Relaxed structures from a DFT study of CH2CHCC adsorbed on Al/Ir-terminated IrAl(110)

They can include metastable forms and reference structures, such as a clean host or a free molecule. Learned potentials proposed many of the starting structures, and made any amorphous part.

A slab (Al32C4H3Ir32), relaxed in rev-vdW-DF2 with the first 32 atoms held:
71
Lattice="10.4141 0 0 -3.4714 9.8185 0 0 0 25" pbc="T T F"
Ir 0.868 1.227 6
Al 3.471 1.227 6
Ir 6.075 1.227 6
Al 8.678 1.227 6
Al 0 3.682 6
Ir 2.603 3.682 6
Al 5.207 3.682 6
Ir 7.81 3.682 6
Ir -0.868 6.136 6
Al 1.736 6.136 6
Ir 4.339 6.136 6
Al 6.943 6.136 6
Al -1.736 8.591 6
Ir 0.868 8.591 6
Al 3.471 8.591 6
Ir 6.075 8.591 6
Al 0 0 8.126
Ir 2.603 0 8.126
Al 5.207 0 8.126
Ir 7.81 0 8.126
Ir -0.868 2.455 8.126
Al 1.736 2.455 8.126
Ir 4.339 2.455 8.126
Al 6.943 2.455 8.126
Al -1.736 4.909 8.126
Ir 0.868 4.909 8.126
Al 3.471 4.909 8.126
Ir 6.075 4.909 8.126
Ir -2.603 7.364 8.126
Al 0 7.364 8.126
Ir 2.603 7.364 8.126
Al 5.207 7.364 8.126
Ir 0.862 1.235 10.241
Ir 6.1 1.203 10.218
Ir 2.603 3.69 10.192
Ir 7.86 3.657 10.227
Ir -0.867 6.138 10.201
Ir 4.329 6.144 10.201
Al 6.935 6.116 10.239
Ir 0.824 8.627 10.238
Ir 6.032 8.592 10.189
Al 3.485 1.245 10.272
Al 8.673 1.218 10.289
Al 0.019 3.708 10.29
Al 5.218 3.689 10.264
Al 1.734 6.158 10.256
Al -1.745 8.573 10.274
Al 3.445 8.583 10.308
Ir 7.767 7.287 12.25
Ir 4.345 2.488 12.27
Ir 6.077 4.933 12.272
Ir 0.891 4.974 12.284
Ir 2.569 7.348 12.295
Al 6.883 9.632 12.334
Ir 2.596 0.015 12.362
Ir 7.831 0.095 12.428
Ir 9.481 2.452 12.398
Al 1.794 2.621 12.441
Al 6.882 2.522 12.462
Al -1.721 4.903 12.54
Al -0.03 7.373 12.516
Al 5.147 7.355 12.527
Al 1.747 9.816 12.507
Al 3.499 4.936 12.58
C 1.366 0.752 13.691
C 0.246 1.411 13.938
C 8.361 0.59 14.507
C 9.37 1.714 14.473
H 7.46 0.907 15.049
H 5.292 9.512 15.002
H 9.294 2.52 15.21

A slab (Al32C4H3Ir32), relaxed in rev-vdW-DF2 with the first 32 atoms held:
71
Lattice="10.4141 0 0 -3.4714 9.8185 0 0 0 25" pbc="T T F"
Ir 0.868 1.227 6
Al 3.471 1.227 6
Ir 6.075 1.227 6
Al 8.678 1.227 6
Al 0 3.682 6
Ir 2.603 3.682 6
Al 5.207 3.682 6
Ir 7.81 3.682 6
Ir -0.868 6.136 6
Al 1.736 6.136 6
Ir 4.339 6.136 6
Al 6.943 6.136 6
Al -1.736 8.591 6
Ir 0.868 8.591 6
Al 3.471 8.591 6
Ir 6.075 8.591 6
Al 0 0 8.126
Ir 2.603 0 8.126
Al 5.207 0 8.126
Ir 7.81 0 8.126
Ir -0.868 2.455 8.126
Al 1.736 2.455 8.126
Ir 4.339 2.455 8.126
Al 6.943 2.455 8.126
Al -1.736 4.909 8.126
Ir 0.868 4.909 8.126
Al 3.471 4.909 8.126
Ir 6.075 4.909 8.126
Ir -2.603 7.364 8.126
Al 0 7.364 8.126
Ir 2.603 7.364 8.126
Al 5.207 7.364 8.126
Ir 0.853 1.237 10.197
Al 3.461 1.207 10.232
Ir 6.079 1.23 10.197
Ir 2.561 3.677 10.18
Ir -0.854 6.11 10.238
Ir 4.359 6.116 10.234
Ir 0.895 8.585 10.225
Ir 6.075 8.609 10.18
Al 8.672 1.251 10.262
Al -0.021 3.685 10.304
Al 5.211 3.662 10.292
Ir 7.757 3.727 10.258
Al 1.734 6.15 10.282
Al 6.95 6.158 10.286
Al -1.728 8.597 10.269
Al 3.471 8.602 10.29
Al 3.498 4.709 12.228
Ir 2.589 0.038 12.278
Ir 7.826 0.059 12.285
Ir 4.279 2.353 12.251
Ir 9.51 2.466 12.292
Ir -2.615 7.407 12.28
Al 5.214 7.483 12.345
Ir 0.859 5.057 12.419
Ir 2.529 7.413 12.365
Al 1.671 2.452 12.514
Al 6.899 2.46 12.51
Ir 6.027 4.941 12.483
Al 8.659 4.931 12.53
Al -0.08 7.465 12.534
Al 0.009 0.035 12.565
Al 1.744 9.81 12.577
C 2.27 5.564 13.737
C 3.469 6.03 13.988
C 4.888 5.916 14.305
C 5.611 4.713 14.633
H 5.356 6.852 14.647
H 5.039 3.806 14.843
H 6.505 4.841 15.248

A slab (Al32C4H3Ir32), relaxed in rev-vdW-DF2 with the first 32 atoms held:
71
Lattice="10.4141 0 0 -3.4714 9.8185 0 0 0 25" pbc="T T F"
Ir 0.868 1.227 6
Al 3.471 1.227 6
Ir 6.075 1.227 6
Al 8.678 1.227 6
Al 0 3.682 6
Ir 2.603 3.682 6
Al 5.207 3.682 6
Ir 7.81 3.682 6
Ir -0.868 6.136 6
Al 1.736 6.136 6
Ir 4.339 6.136 6
Al 6.943 6.136 6
Al -1.736 8.591 6
Ir 0.868 8.591 6
Al 3.471 8.591 6
Ir 6.075 8.591 6
Al 0 0 8.126
Ir 2.603 0 8.126
Al 5.207 0 8.126
Ir 7.81 0 8.126
Ir -0.868 2.455 8.126
Al 1.736 2.455 8.126
Ir 4.339 2.455 8.126
Al 6.943 2.455 8.126
Al -1.736 4.909 8.126
Ir 0.868 4.909 8.126
Al 3.471 4.909 8.126
Ir 6.075 4.909 8.126
Ir -2.603 7.364 8.126
Al 0 7.364 8.126
Ir 2.603 7.364 8.126
Al 5.207 7.364 8.126
Ir 6.082 1.232 10.19
Ir 2.566 3.703 10.245
Ir 7.817 3.67 10.202
Ir -0.849 6.07 10.182
Al 6.922 6.125 10.24
Ir 4.315 6.171 10.219
Ir 0.856 8.602 10.212
Ir 6.079 8.598 10.2
Ir 0.931 1.194 10.263
Al 3.489 1.242 10.28
Al 8.703 1.233 10.255
Al 0.007 3.65 10.329
Al 5.206 3.692 10.264
Al 1.745 6.144 10.285
Al -1.756 8.583 10.286
Al 3.484 8.615 10.282
Al -0.184 7.248 12.205
Ir 7.873 0.048 12.28
Ir 9.541 2.402 12.307
Ir 4.353 2.478 12.277
Ir 6.081 4.915 12.273
Ir 7.731 7.293 12.257
Ir 2.623 7.367 12.337
Ir -0.785 9.763 12.426
Al 5.363 0.129 12.453
Al 1.737 2.431 12.509
Al 8.651 4.83 12.492
Al 3.543 4.913 12.468
Ir 0.944 4.973 12.469
Al -3.438 9.783 12.542
Al 6.953 2.485 12.578
Al 5.177 7.38 12.567
C 0.316 8.68 13.654
C 1.096 7.582 13.869
C 0.651 6.256 14.371
C 1.51 5.131 14.593
H 2.569 5.329 14.794
H -0.348 6.235 14.828
H 1.095 4.314 15.187

A slab (Al32C4H3Ir32), relaxed in rev-vdW-DF2 with the first 32 atoms held:
71
Lattice="10.4141 0 0 -3.4714 9.8185 0 0 0 25" pbc="T T F"
Ir 0.868 1.227 6
Al 3.471 1.227 6
Ir 6.075 1.227 6
Al 8.678 1.227 6
Al 0 3.682 6
Ir 2.603 3.682 6
Al 5.207 3.682 6
Ir 7.81 3.682 6
Ir -0.868 6.136 6
Al 1.736 6.136 6
Ir 4.339 6.136 6
Al 6.943 6.136 6
Al -1.736 8.591 6
Ir 0.868 8.591 6
Al 3.471 8.591 6
Ir 6.075 8.591 6
Al 0 0 8.126
Ir 2.603 0 8.126
Al 5.207 0 8.126
Ir 7.81 0 8.126
Ir -0.868 2.455 8.126
Al 1.736 2.455 8.126
Ir 4.339 2.455 8.126
Al 6.943 2.455 8.126
Al -1.736 4.909 8.126
Ir 0.868 4.909 8.126
Al 3.471 4.909 8.126
Ir 6.075 4.909 8.126
Ir -2.603 7.364 8.126
Al 0 7.364 8.126
Ir 2.603 7.364 8.126
Al 5.207 7.364 8.126
Ir 0.837 1.226 10.22
Ir 6.082 1.222 10.195
Ir 2.597 3.7 10.213
Ir 7.842 3.664 10.226
Ir -0.85 6.107 10.23
Ir 4.341 6.139 10.198
Ir 0.879 8.582 10.194
Ir 6.076 8.587 10.198
Al 3.47 1.226 10.274
Al 8.672 1.211 10.268
Al 0.018 3.682 10.288
Al 5.213 3.681 10.252
Al 1.749 6.141 10.293
Al 6.94 6.139 10.274
Al -1.731 8.588 10.251
Al 3.481 8.591 10.266
Ir 4.389 2.45 12.27
Ir 6.062 4.877 12.266
Ir -2.568 7.387 12.267
Ir 2.645 7.39 12.287
Ir -0.842 9.774 12.269
Ir 4.356 9.808 12.28
Ir -0.738 2.444 12.382
Ir 0.992 4.844 12.388
Al 5.221 0.004 12.525
Al 1.856 2.372 12.497
Al 6.966 2.436 12.479
Al 3.516 4.911 12.545
Al 8.56 4.981 12.495
Al 0.032 7.347 12.464
Al 5.25 7.347 12.524
Al -3.449 9.793 12.544
C -0.587 3.785 13.791
C -0.022 4.846 14.326
H 1.641 6.897 15.026
C 0.023 5.611 15.534
C 0.891 6.613 15.77
H -0.711 5.329 16.297
H 0.876 7.155 16.715

A slab (Al32C4H3Ir32), relaxed in rev-vdW-DF2 with the first 32 atoms held:
71
Lattice="10.4141 0 0 -3.4714 9.8185 0 0 0 25" pbc="T T F"
Ir 0.868 1.227 6
Al 3.471 1.227 6
Ir 6.075 1.227 6
Al 8.678 1.227 6
Al 0 3.682 6
Ir 2.603 3.682 6
Al 5.207 3.682 6
Ir 7.81 3.682 6
Ir -0.868 6.136 6
Al 1.736 6.136 6
Ir 4.339 6.136 6
Al 6.943 6.136 6
Al -1.736 8.591 6
Ir 0.868 8.591 6
Al 3.471 8.591 6
Ir 6.075 8.591 6
Al 0 0 8.126
Ir 2.603 0 8.126
Al 5.207 0 8.126
Ir 7.81 0 8.126
Ir -0.868 2.455 8.126
Al 1.736 2.455 8.126
Ir 4.339 2.455 8.126
Al 6.943 2.455 8.126
Al -1.736 4.909 8.126
Ir 0.868 4.909 8.126
Al 3.471 4.909 8.126
Ir 6.075 4.909 8.126
Ir -2.603 7.364 8.126
Al 0 7.364 8.126
Ir 2.603 7.364 8.126
Al 5.207 7.364 8.126
Ir 0.873 1.225 10.201
Ir 2.636 3.663 10.211
Ir 7.804 3.675 10.197
Ir -0.868 6.137 10.19
Ir 4.345 6.134 10.2
Ir 0.87 8.594 10.193
Ir 6.058 8.604 10.206
Al 3.464 1.232 10.296
Ir 6.045 1.246 10.28
Al 8.681 1.226 10.275
Al 0.004 3.69 10.257
Al 5.202 3.68 10.311
Al 1.731 6.131 10.258
Al 6.952 6.148 10.259
Al -1.742 8.584 10.261
Al 3.479 8.59 10.279
Ir -0.853 2.481 12.259
Ir 0.86 4.912 12.267
Ir 6.127 4.937 12.273
Ir 2.587 7.341 12.264
Ir -2.579 7.354 12.278
Ir 4.473 9.742 12.343
Ir -0.87 9.784 12.276
Al 1.72 9.761 12.407
Al 1.684 2.453 12.479
Al 6.986 2.494 12.465
Ir 4.222 2.551 12.496
Al 3.445 4.961 12.457
Al 5.241 7.334 12.53
Al -3.421 9.801 12.534
Al -1.706 4.929 12.56
Al -0.007 7.335 12.562
C 6.905 0.641 13.857
C 5.964 1.322 14.355
C 4.643 1.82 14.559
C 4.304 3.203 14.632
H 5.098 3.935 14.794
H 3.907 1.087 14.908
H 3.341 3.462 15.077
